Relaxed structures: Fm-3m Au(111) on P42/nmc HfO2(001)

5 cells of Au(111) on 3 of HfO2(001), with [1-21] along [110]; the film is strained by +4.0% and +0.1% in the plane and −2.7% along its normal. The learned potential PET-MAD placed the film on the substrate, for up to three pairs of terminations. DFT then relaxed up to 6 Å on each side of the interface, with the rest of the substrate held and the rest of the film rigid, and the same atoms of each slab alone.

The strained slab of Fm-3m Au(111) alone (Au25), relaxed in r2SCAN+rVV10:
25
Lattice="3.5642 3.5642 0 -7.1284 3.5642 0 0 0 22.4" pbc="T T F"
Au -3.981 2.159 6.598
Au -1.129 2.874 6.596
Au 1.723 3.587 6.596
Au -6.12 4.301 6.597
Au -3.27 5.011 6.597
Au -0.63 1.249 8.917
Au -2.768 3.387 8.917
Au 0.083 4.1 8.918
Au -4.908 5.526 8.918
Au -2.056 6.239 8.916
Au -2.279 1.751 11.199
Au 0.573 2.464 11.199
Au -4.417 3.89 11.199
Au -1.566 4.603 11.199
Au -3.704 6.741 11.199
Au -3.931 2.236 13.499
Au -1.079 2.948 13.499
Au 1.772 3.661 13.499
Au -6.069 4.374 13.499
Au -3.218 5.087 13.499
Au -0.593 1.298 15.85
Au -2.732 3.437 15.85
Au 0.12 4.149 15.85
Au -4.87 5.575 15.85
Au -2.019 6.288 15.85
